Relaxed structures: amorphous SiO2/HfO2 with an oxide layer of 75% Pa and 25% Li

Each slab has the added oxide between SiO2 below and HfO2 above. Learned potentials melted, quenched and relaxed it. DFT then relaxed only its middle, for up to 12 steps.

A slab (Hf24Li2O112Pa6Si24), relaxed in r2SCAN:
168
Lattice="10.5 0 0 0 10.5 0 0 0 29" pbc="T T F"
O 9.397 2.346 5.078
O 0.727 4.237 5.112
O 8.346 4.826 5.085
O 1.41 1.772 5.548
Si 9.644 3.925 5.48
O 10.32 10.194 5.569
O 6.551 6.678 5.692
O 3.377 3.662 5.756
Si 10.37 1.303 5.864
Si 1.814 3.294 5.958
O 2.364 9.515 6.073
Si 7.235 5.285 6.202
O 6.019 4.172 6.347
O 4.699 8.564 6.297
Si 0.819 9.331 6.524
O 4.219 6.012 6.617
Si 4.443 4.417 6.74
Si 5.361 7.169 6.684
O 0.429 7.787 6.853
O 9.6 4.135 7.067
Si 3.451 9.07 7.201
O 9.992 1.498 7.446
O 1.483 3.366 7.556
O 7.773 5.666 7.711
O 2.749 7.837 8.039
O 0.869 9.965 8.024
Si 0.24 4.218 8.186
Si 1.226 7.245 8.201
O 5.928 7.349 8.212
O 4.053 10.207 8.204
O 4.112 3.984 8.264
O 0.948 5.666 8.297
Si 10.428 0.563 8.699
Si 7.125 6.518 8.894
O 8.98 0.138 9.339
O 6.222 0.47 9.649
O 10.018 3.816 9.582
O 8.261 7.439 9.604
O 0.811 7.847 9.646
Si 4.625 0.09 9.691
Si 3.511 4.467 9.707
O 0.891 1.242 9.785
O 3.23 5.977 9.905
O 3.645 1.28 10.125
O 2.221 3.483 10.052
O 6.511 5.57 10.06
Si 7.706 0.312 10.343
Si 2.197 1.925 10.458
Li 3.328 7.605 10.518
O 4.566 3.912 10.845
O 4.443 9.416 10.89
Si 9.945 4.367 11.11
Si 8.344 7.988 11.143
O 0.138 5.799 11.163
Si 0.624 7.327 11.168
O 7.62 9.414 11.205
O 8.056 1.341 11.533
Si 7.116 5.446 11.543
O 8.386 4.481 11.572
O 9.842 8.22 11.672
O 1.989 1.719 12.041
O 7.49 6.94 12.046
O 1.948 7.541 12.045
O 0.065 3.423 12.223
Si 4.511 4.176 12.407
Si 4.631 9.499 12.551
O 6.094 4.794 12.667
Si 0.874 2.31 13.041
O 3.471 5.22 13.046
O 5.98 10.343 12.986
O 4.488 2.808 13.201
O 4.646 8.042 13.268
O 3.571 10.437 13.35
Pa 8.26 0.439 13.531
O 10.349 1.149 13.524
O 10.084 6.533 14.007
Pa 2.536 6.818 14.121
Hf 4.928 1.234 14.236
O 6.864 2.041 14.151
O 8.105 8.957 14.206
O 1.674 3.036 14.264
Hf 6.967 4.134 14.574
O 1.39 8.405 14.599
Li 2.132 10.128 14.635
O 7.177 6.202 14.841
O 8.783 3.858 15.181
Pa 6.189 7.909 15.189
O 4.294 6.702 15.537
O 3.568 1.689 15.649
Pa 9.989 7.535 15.577
O 8.684 0.772 15.665
Si 2.254 2.66 15.748
O 5.469 10.013 15.693
O 5.529 3.96 15.797
O 1.325 6.153 15.879
O 0.987 1.832 16.363
Hf 9.393 2.607 16.532
O 2.566 3.978 16.648
O 2.619 9.813 16.572
O 7.602 8.413 16.729
O 10.245 9.353 16.742
Hf 4.498 5.098 17.088
Hf 4.434 10.434 17.442
O 7.725 2.27 17.577
O 6.044 6.232 17.627
Pa 8.125 10.331 17.63
O 10.228 6.739 17.835
Pa 1.249 0.007 17.903
O 10.087 3.887 17.933
Hf 1.197 5.311 17.898
O 3.016 6.223 18.091
O 3.114 1.246 18.225
O 9.953 1.213 18.179
O 6.203 0.443 18.319
O 4.189 8.929 18.609
O 4.609 3.792 18.666
O 9.052 9.359 19.177
O 1.419 8.894 19.287
Hf 6.646 2.386 19.436
O 1.558 3.877 19.416
O 7.247 4.238 19.461
Hf 6.649 6.038 19.485
Hf 3.221 2.686 19.628
Hf 10.266 2.654 19.646
Hf 3.129 7.581 19.589
Hf 10.116 7.731 19.625
O 1.294 1.403 20.054
O 8.395 1.65 20.118
O 1.294 6.513 20.058
O 8.433 6.692 20.1
O 4.879 1.627 20.195
O 4.811 6.535 20.171
O 3.116 2.641 21.75
O 6.616 2.643 21.751
O 10.11 2.645 21.753
O 3.115 7.893 21.762
O 6.617 7.895 21.764
O 10.109 7.897 21.765
O 3.117 0.115 21.948
O 6.619 0.115 21.951
O 10.117 0.117 21.951
O 3.118 5.368 21.954
O 6.62 5.368 21.956
O 10.118 5.37 21.958
Hf 1.367 1.231 22.234
Hf 4.869 1.23 22.234
Hf 8.367 1.233 22.236
Hf 1.368 6.483 22.248
Hf 4.87 6.482 22.247
Hf 8.367 6.486 22.251
Hf 3.118 3.893 23.337
Hf 6.619 3.892 23.339
Hf 10.118 3.894 23.34
Hf 3.118 9.148 23.343
Hf 6.618 9.148 23.345
Hf 10.117 9.15 23.346
O 1.367 2.6 23.704
O 4.868 2.599 23.706
O 8.366 2.6 23.711
O 1.365 7.854 23.718
O 4.867 7.853 23.719
O 8.365 7.854 23.726
O 1.371 5.04 23.77
O 4.868 5.039 23.769
O 8.369 5.041 23.772
O 1.369 10.295 23.765
O 4.867 10.295 23.765
O 8.368 10.297 23.768

A slab (Hf24Li2O112Pa6Si24), relaxed in r2SCAN:
168
Lattice="10.5 0 0 0 10.5 0 0 0 29" pbc="T T F"
O 9.19 0.723 5.095
O 6.332 1.3 5.074
O 3.861 0.31 5.237
O 1.359 10.039 5.321
O 3.289 8.157 5.501
O 3.444 5.372 5.653
Si 7.74 1.018 5.848
Si 4.929 1.329 5.928
Si 2.856 9.693 5.883
Si 10.483 0.13 5.966
O 4.402 2.863 6.008
Si 3.821 6.833 6.28
O 5.456 6.79 6.297
Si 3.469 4.04 6.603
O 7.414 4.981 6.567
O 7.447 10.14 6.63
O 1.947 3.514 6.653
O 8.003 7.577 6.663
O 0.426 1.409 6.836
O 7.867 2.301 6.835
O 9.841 3.925 6.801
O 9.927 9.384 6.839
Si 6.879 6.454 6.992
Si 0.567 2.962 7.227
Si 8.284 3.799 7.263
Si 8.409 9.022 7.268
O 5.157 0.792 7.461
O 3.045 9.826 7.513
O 3.082 6.84 7.758
O 3.98 4.497 8.108
O 5.314 8.679 8.281
Si 4.472 10.071 8.287
O 6.716 6.516 8.611
O 0.556 2.949 8.845
O 8.104 3.951 8.854
Si 3.384 5.761 8.912
O 8.279 9.181 8.86
Si 5.68 7.495 9.383
Si 9.568 3.319 9.64
O 2.032 5.259 9.574
O 4.23 0.082 9.833
O 4.428 6.569 9.879
O 8.924 1.94 10.195
Si 8.002 8.799 10.402
O 6.455 8.225 10.611
O 10.192 4.377 10.71
O 6.263 1.413 10.762
Si 1.208 4.993 10.945
O 8.968 7.66 10.954
Li 2.188 8.02 11.093
Si 4.778 0.885 11.17
Si 7.819 1.255 11.175
O 8.123 10.155 11.283
O 1.034 6.503 11.469
O 3.836 2.128 11.628
O 0.747 9.205 11.672
O 2.111 4.06 11.88
O 3.549 8.148 12.285
O 4.837 10.381 12.473
O 8.021 1.971 12.598
Si 3.217 3.205 12.703
Pa 10.131 7.524 12.744
O 0.011 1.093 12.812
Si 0.795 10.192 12.963
Si 3.615 9.461 13.143
O 4.42 4.135 13.294
O 2.35 10.454 13.345
Si 9.339 1.962 13.533
O 8.152 7.645 13.65
O 9.861 3.442 13.849
O 0.54 5.942 13.95
O 2.492 2.639 14.015
Pa 6.198 8.029 13.975
O 0.071 9.188 14.027
O 6.072 5.943 14.068
Si 4.887 4.956 14.616
O 4.085 8.931 14.656
O 8.858 1.217 14.905
O 6.729 9.864 14.872
O 3.733 5.926 15.232
Pa 0.231 4.606 15.419
O 4.492 0.948 15.573
O 1.027 0.904 15.798
Hf 2.742 1.856 15.843
O 5.411 4.04 15.873
O 5.771 7.835 16.092
O 9.643 6.427 16.161
O 1.552 7.683 16.16
Hf 3.551 7.567 16.307
O 2.035 3.707 16.461
O 9.591 3.321 16.553
O 9.51 8.994 16.574
Pa 5.716 10.226 16.648
Pa 9.723 0.838 16.717
Si 0.019 7.707 16.661
Li 7.702 6.703 16.803
O 3.922 9.326 17.491
O 5.38 1.63 17.911
O 2.845 1.749 17.937
Pa 5.92 3.688 17.968
O 7.628 5.08 18.019
O 7.75 10.482 17.956
O 7.731 2.474 18.199
O 0.422 4.946 18.219
O 3.743 6.903 18.26
O 0.11 7.605 18.317
O 0.214 10.267 18.295
O 7.501 7.738 18.413
Hf 1.947 3.575 18.537
O 0.237 2.283 18.575
Hf 9.232 3.794 18.683
O 3.932 4.074 18.695
Hf 9.038 8.964 18.796
Hf 3.837 8.791 19.484
Hf 3.995 1.376 19.654
O 5.251 10.268 19.68
Hf 7.455 1.165 19.826
O 5.858 5.081 19.841
Hf 7.434 6.36 19.824
Hf 0.691 0.819 19.937
Hf 0.484 6.326 19.863
O 2.526 10.337 19.915
Hf 3.95 5.823 19.971
O 2.062 5.038 20.094
O 9.187 5.261 20.085
O 9.111 10.467 20.201
O 2.158 2.367 20.334
O 5.736 2.391 20.299
O 2.275 7.617 20.337
O 5.341 7.58 20.324
O 8.912 2.556 20.359
O 9.181 7.716 20.404
O 0.387 1.229 21.982
O 3.883 1.229 21.983
O 7.386 1.229 21.983
O 0.387 6.48 21.986
O 3.884 6.479 21.987
O 7.383 6.481 21.987
O 0.384 3.75 22.175
O 3.885 3.751 22.179
O 7.385 3.751 22.177
O 0.385 9 22.177
O 3.888 9.003 22.176
O 7.384 9.001 22.18
Hf 2.134 2.633 22.467
Hf 5.634 2.634 22.468
Hf 9.135 2.633 22.467
Hf 2.136 7.883 22.47
Hf 5.633 7.882 22.473
Hf 9.135 7.883 22.471
Hf 0.385 5.216 23.565
Hf 3.884 5.217 23.568
Hf 7.385 5.217 23.566
Hf 0.386 10.468 23.563
Hf 3.886 10.468 23.565
Hf 7.385 10.466 23.566
O 2.134 1.257 23.94
O 5.636 1.251 23.935
O 9.135 1.253 23.936
O 2.135 6.507 23.943
O 5.632 6.502 23.942
O 9.135 6.504 23.94
O 2.132 4.066 23.994
O 5.636 4.062 23.997
O 9.135 4.064 23.994
O 2.136 9.317 23.993
O 5.634 9.311 24.002
O 9.136 9.313 23.998

A slab (Hf24Li2O112Pa6Si24), relaxed in r2SCAN:
168
Lattice="10.5 0 0 0 10.5 0 0 0 29" pbc="T T F"
O 3.067 4.83 5.193
O 5.625 4.54 5.313
O 4.667 7.1 5.261
O 2.52 8.545 5.388
O 5.421 1.825 5.574
O 1.335 2.779 5.603
O 0.708 10.421 5.646
Si 4.436 5.567 5.707
O 0.04 7.7 5.723
O 4.965 9.688 5.706
O 9.241 5.176 5.834
Si 4.02 8.399 5.997
O 3.071 0.876 6.094
O 7.597 3.036 6.072
Si 1.106 8.886 6.106
Si 1.522 1.25 6.208
Si 5.995 3.208 6.178
Si 2.011 4.146 6.235
Si 4.64 0.647 6.34
Si 10.241 6.297 6.501
O 1.077 5.396 6.689
Si 8.636 4.002 6.803
O 4.352 5.691 7.328
O 9.753 3.099 7.544
O 2.792 3.655 7.588
O 3.855 8.33 7.627
O 5.402 3.393 7.702
O 1.316 8.785 7.732
O 1.115 1.322 7.753
O 5.012 0.699 7.924
O 9.558 6.74 7.92
O 7.817 4.798 7.959
Si 4.153 4.334 8.187
Si 10.461 2.067 8.562
Si 2.661 8.774 8.65
Si 8.626 5.834 8.889
O 3.034 10.225 9.285
Si 4.438 0.541 9.414
O 9.873 0.797 9.513
O 0.492 3.071 9.711
O 4.145 4.447 9.8
O 7.644 6.789 9.761
O 2.429 7.64 9.75
O 9.483 5.101 9.994
O 4.303 1.913 10.264
O 5.447 10.103 10.261
Si 10.181 3.931 10.832
O 1.004 9.477 10.913
Si 10.436 0.238 10.987
Si 4.21 3.348 11.011
Si 2.097 8.322 11.175
Si 7.504 7.014 11.36
O 6.252 8.023 11.509
Si 5.155 9.172 11.541
O 0.788 4.69 11.731
O 3.604 8.761 11.69
O 9.118 3.223 11.813
O 0.479 1.418 11.883
O 9.23 10.057 11.938
O 2.974 3.381 12.023
O 5.432 3.692 12.057
O 8.854 7.531 12.092
O 7.07 5.683 12.16
O 1.735 7.217 12.258
Li 7.379 10.449 12.71
Si 1.75 4.028 12.816
O 5.442 10.005 12.894
Si 5.835 5.041 12.959
Si 9.334 8.77 13.054
O 4.647 6.088 13.275
Hf 9.689 2.096 13.409
O 7.644 1.447 13.792
O 0.985 3.05 13.833
O 0.173 8.491 13.924
O 2.071 5.171 13.958
Pa 2.852 7.162 14.034
O 8.088 9.202 14.02
O 0.103 0.532 14.325
O 4.457 1.34 14.271
O 3.226 9.306 14.333
Si 4.563 10.227 14.3
O 6.383 4.383 14.359
Hf 6.113 2.382 14.525
O 9.365 3.423 15.034
Li 8.117 4.824 15.253
O 5.588 9.646 15.425
Pa 0.62 4.327 15.83
Pa 0.645 9.854 15.799
O 9.532 5.88 16.035
O 2.358 6.981 15.993
Pa 7.587 10.072 16.014
O 2.279 0.609 16.153
O 6.372 1.651 16.274
O 2.341 3.447 16.28
O 9.331 8.695 16.297
O 9.237 0.789 16.375
O 0.315 3.071 17.742
O 7.29 8.378 17.749
Pa 2.504 1.834 17.832
Pa 9.368 7.058 17.786
O 0.867 8.342 17.792
O 4.35 3.052 17.949
O 0.808 5.665 17.918
O 7.498 5.8 18.031
O 4.188 8.261 18.006
O 0.593 0.457 18.063
O 4.297 0.522 18.081
O 7.717 2.978 18.08
O 4.21 5.756 18.051
O 7.568 0.412 18.165
Hf 2.516 7.033 18.23
Hf 9.325 1.722 18.355
Hf 5.942 1.845 18.385
Hf 5.815 7.044 18.457
O 2.354 3.256 19.539
Hf 0.612 4.388 19.548
Hf 4.164 4.377 19.536
O 9.369 8.479 19.483
Hf 7.695 4.384 19.559
Hf 0.715 9.605 19.562
Hf 7.589 9.555 19.632
Hf 4.129 9.652 19.558
O 2.399 8.438 19.768
O 2.408 0.467 19.948
O 9.457 3.205 19.866
O 5.935 3.273 19.862
O 9.437 5.758 19.87
O 5.891 8.441 19.922
O 5.92 0.504 20.044
O 9.382 0.473 20.017
O 2.405 5.766 19.969
O 5.887 5.768 20.045
O 0.659 4.61 21.674
O 4.157 4.608 21.676
O 7.656 4.609 21.674
O 0.658 9.86 21.673
O 4.157 9.858 21.674
O 7.658 9.859 21.671
O 0.659 1.887 21.867
O 4.159 1.886 21.868
O 7.658 1.886 21.867
O 0.659 7.137 21.868
O 4.158 7.135 21.871
O 7.659 7.136 21.867
Hf 2.408 0.773 22.158
Hf 5.908 0.773 22.157
Hf 9.409 0.774 22.156
Hf 2.407 6.022 22.16
Hf 5.908 6.022 22.159
Hf 9.409 6.023 22.158
Hf 0.659 3.358 23.257
Hf 4.159 3.358 23.259
Hf 7.658 3.358 23.258
Hf 0.659 8.61 23.258
Hf 4.159 8.608 23.258
Hf 7.659 8.609 23.255
O 2.405 4.653 23.634
O 5.908 4.654 23.633
O 9.408 4.652 23.631
O 2.406 9.904 23.631
O 5.909 9.904 23.63
O 9.407 9.903 23.628
O 2.409 2.211 23.682
O 5.908 2.213 23.682
O 9.408 2.211 23.681
O 2.408 7.462 23.683
O 5.91 7.464 23.681
O 9.409 7.462 23.683

A slab (Hf24Li2O112Pa6Si24), relaxed in r2SCAN:
168
Lattice="10.5 0 0 0 10.5 0 0 0 29" pbc="T T F"
O 4.816 9.271 5.205
O 5.303 1.534 5.331
O 2.946 6.941 5.428
O 7.318 10.379 5.416
O 1.127 8.597 5.519
O 5.71 4.229 5.632
Si 5.718 0.02 5.778
O 1.994 0.681 5.848
O 5.503 6.865 5.913
Si 4.252 7.87 5.92
O 0.053 6.23 5.995
O 7.854 5.862 6.131
Si 1.434 7.113 6.114
O 9.991 10.393 6.122
Si 5.011 2.874 6.213
O 3.381 3.003 6.179
O 0.699 2.908 6.288
Si 1.025 9.971 6.347
Si 8.499 0.38 6.428
O 8.59 2.023 6.405
Si 6.28 5.552 6.419
Si 2.096 2.129 6.604
Si 9.253 5.872 6.963
Si 9.8 2.844 7.135
O 5.594 0.103 7.402
O 3.852 8.416 7.387
O 9.397 4.352 7.502
O 1.685 7.072 7.733
O 5.571 2.79 7.758
O 1.512 9.627 7.877
O 8.112 10.235 7.871
O 6.005 5.307 8.02
O 2.183 1.842 8.209
O 9.069 6.907 8.226
Si 2.499 8.381 8.269
O 10.091 1.973 8.472
Si 6.66 10.375 8.583
Si 5.738 3.947 8.896
Si 0.989 1.931 9.32
O 6.262 9.156 9.617
O 6.735 1.09 9.685
Si 9.482 7.367 9.703
O 4.364 3.904 9.768
O 2.779 8.439 9.827
O 6.998 3.65 9.861
O 9.527 8.983 9.908
O 1.011 3.286 10.228
O 1.119 0.654 10.298
O 0.499 7.108 10.256
O 8.441 6.617 10.696
Si 6.901 2.275 10.754
Li 3.687 6.991 10.85
Pa 0.909 9.151 10.891
Si 5.992 8.951 11.229
Si 4.3 3.536 11.375
O 5.489 7.411 11.487
O 5.535 2.497 11.65
O 8.215 2.119 11.682
Si 1.358 3.434 11.811
O 4.64 9.788 11.758
O 2.903 2.874 11.907
O 4.445 5.022 12.005
O 8.941 4.563 12.238
Si 8.746 6.135 12.2
O 7.26 9.328 12.2
O 1.415 4.967 12.354
O 2.723 7.939 12.522
O 10.249 9.765 12.514
O 0.166 2.674 12.666
Si 9.064 3.027 12.742
O 9.977 7.028 12.835
Si 3.808 9.138 13.005
O 7.561 6.671 13.161
Pa 5.447 6.253 13.419
Pa 8.79 8.985 13.733
O 2.84 10.157 13.812
Pa 1.385 6.416 13.887
O 6.112 4.342 14.024
O 4.932 8.454 13.993
O 8.332 2.892 14.182
O 3.466 5.796 14.417
O 0.735 8.307 14.786
O 9.162 0.132 14.908
Si 7.275 3.8 15.047
O 0.028 5.043 14.957
O 7.61 8.36 15.424
O 7.98 5.147 15.579
Hf 2.122 9.574 15.566
O 4.618 0.23 15.83
O 5.604 6.681 15.95
Li 4.914 2.077 16.09
O 3.339 8.134 16.085
O 6.507 3.065 16.279
O 1.71 6.074 16.282
Hf 3.741 5.997 16.447
Pa 5.481 9.102 16.376
Si 0.261 5.367 16.525
Hf 9.04 0.541 16.848
Hf 7.708 6.643 16.779
O 9.225 2.534 16.925
O 1.994 0.451 16.985
O 9.722 6.431 17.249
O 4.152 4.144 17.287
O 7.163 0.213 17.442
O 9.957 9.319 17.411
O 0.423 4.411 17.851
O 6.683 8.138 17.942
Hf 6.104 3.746 18.25
O 6.996 5.457 18.18
O 3.923 9.331 18.215
O 3.297 6.248 18.41
O 4.972 1.663 18.592
Hf 2.999 0.753 18.659
O 9.984 0.96 18.814
Hf 9.659 2.914 18.752
O 2.215 2.506 19.057
O 7.577 2.608 19.112
Hf 3.149 4.223 19.165
O 1.104 7.745 19.333
Hf 10.265 9.408 19.299
Hf 6.685 0.789 19.357
Hf 10.366 6.051 19.402
O 8.956 7.534 19.641
Pa 3.279 7.928 19.686
O 4.99 4.287 19.907
O 9.114 4.614 19.938
Hf 7.001 8.023 19.93
O 1.816 10.086 19.916
O 5.146 7.286 20.04
O 8.276 9.902 19.995
O 1.602 5.099 20.098
O 5.502 9.854 20.1
O 3.413 1.022 21.656
O 6.909 1.018 21.658
O 10.414 1.017 21.663
O 3.416 6.271 21.664
O 6.911 6.268 21.667
O 10.411 6.267 21.667
O 3.408 3.745 21.859
O 6.91 3.744 21.858
O 10.414 3.74 21.858
O 3.409 8.996 21.862
O 6.912 8.99 21.857
O 10.411 8.992 21.854
Hf 8.663 4.857 22.149
Hf 1.66 10.108 22.143
Hf 5.162 10.105 22.145
Hf 8.66 10.107 22.144
Hf 1.661 4.856 22.151
Hf 5.16 4.858 22.152
Hf 3.41 2.268 23.244
Hf 6.909 2.27 23.242
Hf 10.411 2.271 23.245
Hf 3.41 7.521 23.248
Hf 6.912 7.519 23.249
Hf 10.411 7.524 23.246
O 1.668 0.975 23.617
O 5.162 0.975 23.616
O 8.654 0.978 23.614
O 1.667 6.228 23.62
O 5.161 6.225 23.626
O 8.663 6.227 23.622
O 1.659 3.415 23.677
O 5.157 3.416 23.672
O 8.662 3.417 23.669
O 1.657 8.668 23.671
O 5.162 8.665 23.67
O 8.662 8.669 23.67

A slab (Hf24Li2O112Pa6Si24), relaxed in r2SCAN:
168
Lattice="10.5 0 0 0 10.5 0 0 0 29" pbc="T T F"
O 3.835 1.949 5.14
O 5.42 7.312 5.138
O 4.566 9.791 5.222
O 7.179 9.641 5.3
O 4.214 4.76 5.387
O 2.009 0.063 5.573
O 0.617 8.298 5.63
O 9.753 10.49 5.632
O 2.869 7.014 5.677
Si 5.799 8.831 5.705
Si 3.579 0.453 5.783
O 0.619 5.64 5.766
Si 4.319 6.324 5.882
O 7.817 1.751 5.989
Si 3.627 3.347 5.986
Si 8.202 0.136 6.112
Si 0.658 9.84 6.128
O 2.006 3.444 6.163
Si 1.352 7.005 6.226
O 9.778 3.491 6.274
Si 0.667 4.243 6.596
Si 8.435 2.931 6.974
O 5.976 8.555 7.298
O 3.978 0.544 7.361
O 4.425 3.103 7.381
O 7.401 4.099 7.497
O 4.625 6.351 7.485
O 0.725 9.852 7.737
O 8.092 10.269 7.706
O 1.272 7.04 7.859
Si 4.677 1.736 8.22
O 0.771 4.534 8.194
O 8.822 2.155 8.341
Si 5.634 7.336 8.311
O 6.238 1.427 8.544
Si 0.996 8.521 8.692
Si 7.788 0.97 8.755
O 6.863 6.361 8.76
Si 6.978 4.762 8.962
O 5.602 4.138 9.535
O 2.379 8.83 9.451
O 3.963 2.017 9.625
O 4.953 8.003 9.595
Si 1.405 4.31 9.686
O 10.155 8.565 9.655
O 3.04 4.495 9.75
O 8.141 0.169 10.128
O 1.152 2.763 10.134
Si 4.263 3.54 10.206
O 8.011 4.614 10.217
Si 3.687 8.649 10.399
O 0.212 0.341 10.624
Si 9.505 9.785 10.561
O 0.906 5.356 10.807
O 4.227 10.036 11.018
Si 0.661 1.741 11.28
O 8.004 6.979 11.461
O 3.258 7.569 11.51
Li 6.193 9.892 11.537
O 4.415 3.122 11.748
Si 7.913 5.377 11.667
O 9.897 2.384 12.018
O 9.018 9.253 11.997
O 1.84 1.342 12.351
O 6.479 5.166 12.395
Pa 2.002 6.24 12.507
Pa 3.983 1.172 12.575
O 9.14 4.832 12.589
Si 8.045 8.107 12.636
O 3.832 5.297 12.773
O 5.863 0.71 12.857
O 1.113 8.1 13.046
O 6.62 8.704 13.085
Si 9.438 3.361 13.217
Si 5.287 5.159 13.488
O 8.058 2.82 13.821
O 3.621 9.847 13.763
O 8.801 7.391 13.851
O 0.092 3.326 14.368
O 5.442 3.832 14.426
O 1.695 5.701 14.523
Pa 1.463 9.568 14.469
O 10.309 0.289 14.743
O 5.246 6.295 14.673
Hf 5.651 9.813 14.668
O 7.239 0.309 15.145
O 4.828 1.247 15.144
Pa 6.81 2.314 15.42
Si 9.058 7.384 15.422
O 2.098 0.916 15.505
O 10.485 8.167 15.701
Hf 0.219 1.946 15.761
O 9.586 5.88 15.883
O 2.465 8.194 15.889
Hf 1.171 6.536 16.206
O 7.856 7.928 16.276
O 8.879 2.251 16.544
O 3.782 3.362 16.482
Pa 4.973 5.16 16.54
O 4.829 9.561 16.539
O 7.117 4.49 16.574
Pa 3.497 1.394 17.101
O 2.925 6.253 17.312
O 1.309 2.386 17.488
O 5.583 6.993 17.526
O 6.265 2.24 17.632
Hf 8.864 4.878 17.576
Hf 3.743 8.287 17.562
O 7.542 10.216 17.857
O 0.496 5.841 18.068
O 2.451 9.751 18.162
Hf 7.881 8.37 18.276
Hf 8.185 1.405 18.43
O 4.768 4.657 18.628
O 8.054 6.224 18.626
O 9.348 3.406 18.873
O 9.702 8.591 18.912
O 10.008 0.802 18.954
O 3.909 1.922 18.987
Hf 2.23 6.093 19.297
Hf 0.652 2.617 19.446
O 3.959 7.219 19.429
Hf 0.798 9.735 19.495
Hf 5.605 2.844 19.563
Hf 5.854 6.28 19.57
Li 9.928 6.876 19.938
O 6.983 1.416 20.01
O 1.78 4.292 20.004
O 1.457 7.812 19.999
O 6.824 7.997 19.981
O 1.655 1.002 20.105
O 6.729 4.467 20.094
O 0.341 2.717 21.68
O 5.586 2.733 21.679
O 0.344 6.22 21.681
O 5.589 6.223 21.679
O 0.337 9.726 21.675
O 5.588 9.72 21.672
O 2.865 2.727 21.878
O 8.114 2.726 21.874
O 2.868 6.224 21.875
O 8.12 6.221 21.868
O 2.865 9.725 21.867
O 8.111 9.722 21.878
Hf 1.749 0.974 22.161
Hf 7.002 0.975 22.16
Hf 1.752 4.475 22.166
Hf 6.998 4.475 22.164
Hf 1.752 7.975 22.159
Hf 7.001 7.97 22.16
Hf 4.336 2.726 23.265
Hf 9.586 2.722 23.262
Hf 4.337 6.225 23.264
Hf 9.585 6.22 23.262
Hf 4.335 9.724 23.255
Hf 9.588 9.721 23.26
O 0.379 0.97 23.634
O 5.628 0.976 23.627
O 0.378 4.47 23.636
O 5.63 4.478 23.639
O 0.379 7.977 23.628
O 5.629 7.975 23.631
O 3.188 0.973 23.686
O 8.439 0.975 23.688
O 3.188 4.478 23.695
O 8.438 4.475 23.69
O 3.188 7.978 23.685
O 8.439 7.968 23.688
